Relaxed point defects in TaTiMoC3 (Cmcm)

Each is one defect in a periodic cell, named by the atoms that it adds and removes. Nearby atoms may have rearranged, and its site needn't be the most stable one. Unless it was free, the lattice is the bulk crystal's, which may come from another functional.

Cu in place of one Ti atom (C48CuMo16Ta16Ti15), relaxed in r2SCAN:
96
Lattice="-9.1502 -5.2967 0 18.3005 0 0 9.1502 10.5935 10.3387" pbc="T T T"
Ta -4.606 -2.69 0.008
Ti 7.63 -2.653 0.001
Ti 10.691 -2.684 0
Ti -1.52 -2.644 -0.001
Ti 1.541 -2.613 0
Ta 0.063 0 0
Cu 3.019 0 0
Ti 6.044 0 0
Ta 9.147 0 0
Ti 12.21 0 0
Ti 15.246 0 0
C -6.121 -3.499 1.293
C -3.04 -3.536 1.261
C -0.005 -3.53 1.275
C 3.031 -3.519 1.26
C 6.122 -3.532 1.262
C 9.163 -3.534 1.271
C -1.541 -0.882 1.26
C 1.537 -0.89 1.293
C 4.597 -0.894 1.297
C 7.609 -0.885 1.266
C 10.695 -0.876 1.263
C 13.725 -0.877 1.276
Mo -3.047 -1.759 2.585
Ta -0.016 -1.778 2.594
Mo 3.049 -1.759 2.584
Mo 6.124 -1.776 2.6
Ta 9.155 -1.77 2.585
Mo 12.192 -1.732 2.603
Mo 1.533 0.893 2.586
Ta 4.572 0.877 2.576
Mo 7.619 0.886 2.586
Mo 10.679 0.891 2.59
Ta 13.729 0.883 2.584
Mo 16.773 0.884 2.587
C -4.574 -0.875 3.901
C -1.551 -0.882 3.912
C 1.544 -0.882 3.907
C 4.58 -0.887 3.894
C 7.61 -0.882 3.911
C 10.694 -0.873 3.915
C 0.006 1.764 3.896
C 3.028 1.774 3.908
C 6.113 1.765 3.907
C 9.146 1.765 3.899
C 12.179 1.774 3.911
C 15.277 1.762 3.913
Ti -3.061 0 5.165
Ti 3.057 -0.002 5.163
Ta 9.148 0.001 5.165
Ti 1.516 2.648 5.169
Ta 4.572 2.648 5.169
Ti 7.63 2.648 5.169
Ti 10.666 2.648 5.169
Ta 13.725 2.648 5.169
Ti 16.785 2.648 5.169
Ta 9.148 5.296 5.174
Ti 15.24 5.297 5.174
Ti 21.358 5.299 5.175
C 3.028 3.523 6.431
C 6.113 3.532 6.431
C 9.146 3.531 6.439
C 12.179 3.523 6.428
C 15.277 3.535 6.426
C 18.306 3.533 6.442
C 7.61 6.179 6.428
C 10.694 6.17 6.423
C 13.727 6.172 6.437
C 16.749 6.179 6.426
C 19.844 6.179 6.432
C 22.881 6.184 6.445
Mo 10.679 4.406 7.749
Mo 12.192 7.029 7.736
Mo 6.124 7.073 7.738
Ta 18.285 7.075 7.745
Mo 1.533 4.404 7.752
Ta 4.572 4.42 7.763
Mo 7.619 4.41 7.753
Ta 13.729 4.414 7.755
Mo 16.773 4.412 7.752
Ta 9.155 7.067 7.754
Mo 15.253 7.055 7.754
Mo 21.35 7.056 7.755
C 4.597 6.191 9.042
C 19.838 6.187 9.046
C 12.179 8.796 9.046
C 7.609 6.182 9.073
C 10.695 6.173 9.075
C 13.725 6.174 9.063
C 16.76 6.179 9.078
C 9.163 8.83 9.068
C 15.26 8.832 9.077
C 18.295 8.826 9.063
C 21.331 8.816 9.079
C 24.422 8.829 9.077
Ta 13.694 7.986 10.331

Cu in place of one Ta atom (C48CuMo16Ta15Ti16), relaxed in r2SCAN:
96
Lattice="-9.1502 -5.2967 0 18.3005 0 0 9.1502 10.5935 10.3387" pbc="T T T"
Ta -4.575 -2.648 0
Ti -1.483 -2.566 0.009
Ti 1.483 -2.566 0.009
Ta 4.575 -2.648 0
Cu 0 0 0
Ti 2.989 0 0
Ti 6.099 0 0
Ta 9.15 0 0
Ti 12.201 0 0
Ti 15.311 0 0
C -6.131 -3.539 1.255
C -3.033 -3.529 1.266
C 0 -3.513 1.27
C 3.033 -3.529 1.266
C 6.131 -3.539 1.255
C 9.15 -3.545 1.289
C -1.556 -0.884 1.288
C 1.556 -0.884 1.288
C 4.581 -0.884 1.276
C 7.611 -0.88 1.265
C 10.69 -0.88 1.265
C 13.719 -0.884 1.276
Mo -3.072 -1.771 2.602
Ta 0 -1.762 2.569
Mo 3.072 -1.771 2.602
Mo 6.113 -1.759 2.587
Ta 9.15 -1.757 2.59
Mo 12.187 -1.759 2.587
Mo 1.529 0.881 2.573
Ta 4.573 0.874 2.584
Mo 7.62 0.893 2.589
Mo 10.68 0.893 2.589
Ta 13.728 0.874 2.584
Mo 16.771 0.881 2.573
C -4.585 -0.883 3.901
C -1.553 -0.883 3.905
C 1.553 -0.883 3.905
C 4.585 -0.883 3.901
C 7.607 -0.876 3.914
C 10.694 -0.876 3.914
C 0 1.765 3.889
C 3.021 1.765 3.908
C 6.116 1.764 3.912
C 9.15 1.775 3.898
C 12.185 1.764 3.912
C 15.279 1.765 3.908
Ta 0 -0.002 5.163
Ti 6.093 0 5.162
Ti 12.207 0 5.162
Ti 1.516 2.648 5.169
Ta 4.572 2.648 5.169
Ti 7.636 2.648 5.169
Ti 10.664 2.648 5.169
Ta 13.728 2.648 5.169
Ti 16.785 2.648 5.169
Ti 6.093 5.296 5.176
Ti 12.207 5.296 5.176
Ta 18.3 5.298 5.176
C 3.021 3.532 6.431
C 6.116 3.533 6.426
C 9.15 3.522 6.441
C 12.185 3.533 6.426
C 15.279 3.532 6.431
C 18.3 3.531 6.449
C 7.607 6.173 6.425
C 10.694 6.173 6.425
C 13.716 6.18 6.438
C 16.747 6.179 6.434
C 19.853 6.179 6.434
C 22.885 6.18 6.438
Ta 9.15 7.054 7.748
Mo 15.229 7.068 7.737
Mo 21.372 7.068 7.737
Mo 1.529 4.416 7.765
Ta 4.573 4.423 7.755
Mo 7.62 4.403 7.75
Mo 10.68 4.403 7.75
Ta 13.728 4.423 7.755
Mo 16.771 4.416 7.765
Mo 6.113 7.055 7.751
Mo 12.187 7.055 7.751
Ta 18.3 7.058 7.77
C 4.581 6.181 9.063
C 7.611 6.177 9.073
C 10.69 6.177 9.073
C 13.719 6.181 9.063
C 16.745 6.181 9.05
C 19.856 6.181 9.05
C 9.15 8.842 9.05
C 12.17 8.836 9.083
C 15.267 8.826 9.072
C 18.3 8.809 9.069
C 21.334 8.826 9.072
C 24.431 8.836 9.083
Ti 16.818 7.863 10.33
Ti 19.783 7.863 10.33

Cu in place of one Mo atom (C48CuMo15Ta16Ti16), relaxed in r2SCAN:
96
Lattice="-9.1502 -5.2967 0 18.3005 0 0 9.1502 10.5935 10.3387" pbc="T T T"
Ta -4.599 -2.653 0.044
Ti 10.683 -2.645 0.044
Ti 12.204 -0.019 0.043
C -6.123 -3.596 1.231
C 1.546 -0.898 1.25
C 10.65 -0.851 1.242
C -3.035 -3.526 1.273
C -0.01 -3.525 1.264
C 3.028 -3.538 1.27
C 6.127 -3.529 1.251
C 9.167 -3.533 1.286
C -1.534 -0.876 1.252
C 4.578 -0.888 1.266
C 7.604 -0.878 1.254
C 13.778 -0.865 1.258
Ta 0.001 -1.769 2.585
Mo 3.048 -1.764 2.585
Mo 6.106 -1.762 2.585
Ta 9.153 -1.754 2.585
Mo -3.007 -1.75 2.585
Cu 12.161 -1.569 2.585
Mo 1.537 0.854 2.585
Ta 4.563 0.866 2.585
Mo 7.619 0.892 2.585
Mo 10.654 0.911 2.585
Ta 13.747 0.877 2.585
Mo 16.777 0.895 2.585
C -4.523 -0.865 3.912
C -1.534 -0.876 3.917
C 1.546 -0.898 3.92
C 4.578 -0.888 3.903
C 7.604 -0.878 3.915
C 10.65 -0.851 3.927
C 3.027 1.701 3.938
C 0.017 1.764 3.883
C 6.115 1.771 3.897
C 9.14 1.772 3.905
C 12.178 1.758 3.899
C 15.277 1.768 3.918
Ti 12.204 -0.019 5.127
Ta 4.552 2.644 5.125
Ti 1.533 2.652 5.125
Ti 10.669 2.642 5.183
Ta 13.726 2.641 5.183
Ti 7.624 2.655 5.181
Ti 16.785 2.653 5.176
Ti 6.103 5.297 5.199
Ta 9.155 5.294 5.18
Ti 12.2 5.279 5.202
Ti 15.234 5.299 5.176
Ta 18.286 5.308 5.201
C 3.029 3.527 6.415
C 6.117 3.531 6.429
C 9.151 3.532 6.444
C 12.182 3.508 6.445
C 15.27 3.529 6.431
C 18.304 3.53 6.44
C 7.615 6.187 6.441
C 10.695 6.175 6.435
C 13.723 6.174 6.444
C 16.743 6.186 6.441
C 19.848 6.175 6.433
C 22.876 6.171 6.444
Mo 1.533 4.403 7.746
Ta 4.575 4.412 7.746
Ta 9.157 7.071 7.748
Mo 15.25 7.061 7.748
Mo 7.621 4.411 7.755
Mo 10.683 4.403 7.762
Ta 13.725 4.412 7.762
Mo 16.771 4.411 7.753
Mo 12.197 7.048 7.751
Mo 21.347 7.048 7.757
Mo 6.1 7.061 7.76
Ta 18.307 7.071 7.76
C 4.573 6.174 9.064
C 7.592 6.186 9.068
C 10.698 6.175 9.075
C 13.726 6.171 9.064
C 16.765 6.187 9.067
C 19.845 6.175 9.073
C 9.151 8.828 9.064
C 12.182 8.805 9.063
C 15.27 8.826 9.077
C 18.304 8.827 9.068
C 21.329 8.823 9.093
C 24.417 8.827 9.079
Ta 0.005 5.294 10.328
Ti 3.05 5.279 10.306
Ti 6.084 5.299 10.332
Ta 9.136 5.308 10.307
Ti 15.253 5.297 10.309
Ti 10.669 7.939 10.325
Ta 13.726 7.938 10.325
Ti 16.785 7.95 10.332
Ti 7.624 7.952 10.327

Cu in place of one C atom (C47CuMo16Ta16Ti16), relaxed in r2SCAN:
96
Lattice="-9.1502 -5.2967 0 18.3005 0 0 9.1502 10.5935 10.3387" pbc="T T T"
Ti -3.062 -5.286 0
Ti 3.068 -5.286 0
Ti -1.534 -2.675 0.002
Ti 1.539 -2.674 0.002
Ta -4.555 -2.648 0.006
Ta 4.56 -2.648 0.006
Ti 3.047 0.009 0.015
Ta 9.153 -0.018 0.019
Ti 15.259 0.009 0.016
C -6.094 -3.533 1.252
C -3.022 -3.531 1.261
C 0.003 -3.527 1.278
C 3.027 -3.531 1.261
C 6.1 -3.533 1.252
C -1.556 -0.89 1.253
C 1.562 -0.89 1.253
C 4.586 -0.885 1.279
C 7.607 -0.869 1.257
C 10.699 -0.868 1.257
C 13.721 -0.885 1.279
Cu 9.153 -3.554 1.371
Mo -3.054 -1.777 2.592
Ta 0.003 -1.763 2.569
Mo 3.059 -1.777 2.592
Mo 6.113 -1.774 2.584
Mo 12.194 -1.773 2.584
Mo 1.717 0.824 2.649
Mo 16.588 0.825 2.649
Ta 4.609 0.878 2.592
Mo 7.611 0.91 2.594
Mo 10.695 0.91 2.594
Ta 13.696 0.878 2.593
Ta 9.152 -1.593 2.667
C 0.003 1.774 3.765
C -4.586 -0.885 3.899
C -1.557 -0.905 3.925
C 1.562 -0.906 3.925
C 4.591 -0.885 3.899
C 7.601 -0.847 3.945
C 10.704 -0.847 3.945
C 3.078 1.773 3.942
C 6.127 1.771 3.926
C 9.153 1.785 3.903
C 12.178 1.771 3.926
C 15.227 1.773 3.943
Ta 0.002 0.015 5.127
Ti 1.516 2.648 5.148
Ti 16.789 2.648 5.148
Ta 4.573 2.65 5.177
Ta 13.732 2.65 5.177
Ti 7.627 2.668 5.176
Ti 10.678 2.669 5.176
Ti 6.09 5.301 5.182
Ti 12.215 5.301 5.179
Ti 15.251 5.303 5.181
Ta 18.303 5.319 5.209
Ti 21.354 5.303 5.181
C 3.027 3.527 6.429
C 6.123 3.537 6.436
C 12.182 3.537 6.437
C 15.279 3.527 6.429
C 18.303 3.521 6.434
C 9.153 3.55 6.441
C 7.614 6.184 6.417
C 10.692 6.184 6.416
C 16.752 6.188 6.444
C 19.854 6.188 6.444
C 13.728 6.179 6.452
C 22.878 6.179 6.452
Mo 1.535 4.398 7.747
Mo 16.771 4.398 7.748
Ta 9.153 7.051 7.744
Ta 4.567 4.423 7.757
Mo 7.621 4.416 7.753
Mo 10.686 4.416 7.753
Ta 13.739 4.423 7.757
Mo 6.111 7.059 7.752
Mo 12.196 7.058 7.752
Mo 15.251 7.062 7.755
Ta 18.303 7.069 7.765
Mo 21.355 7.062 7.755
C 9.153 8.794 9.045
C 4.582 6.177 9.067
C 7.609 6.179 9.075
C 10.697 6.179 9.075
C 13.724 6.177 9.067
C 16.75 6.168 9.07
C 19.856 6.168 9.07
C 12.182 8.826 9.076
C 15.25 8.841 9.065
C 18.303 8.833 9.063
C 21.356 8.841 9.065
C 24.425 8.825 9.076
Ti 16.688 7.991 10.222
Ti 19.919 7.991 10.223
Ta 9.153 10.466 10.225
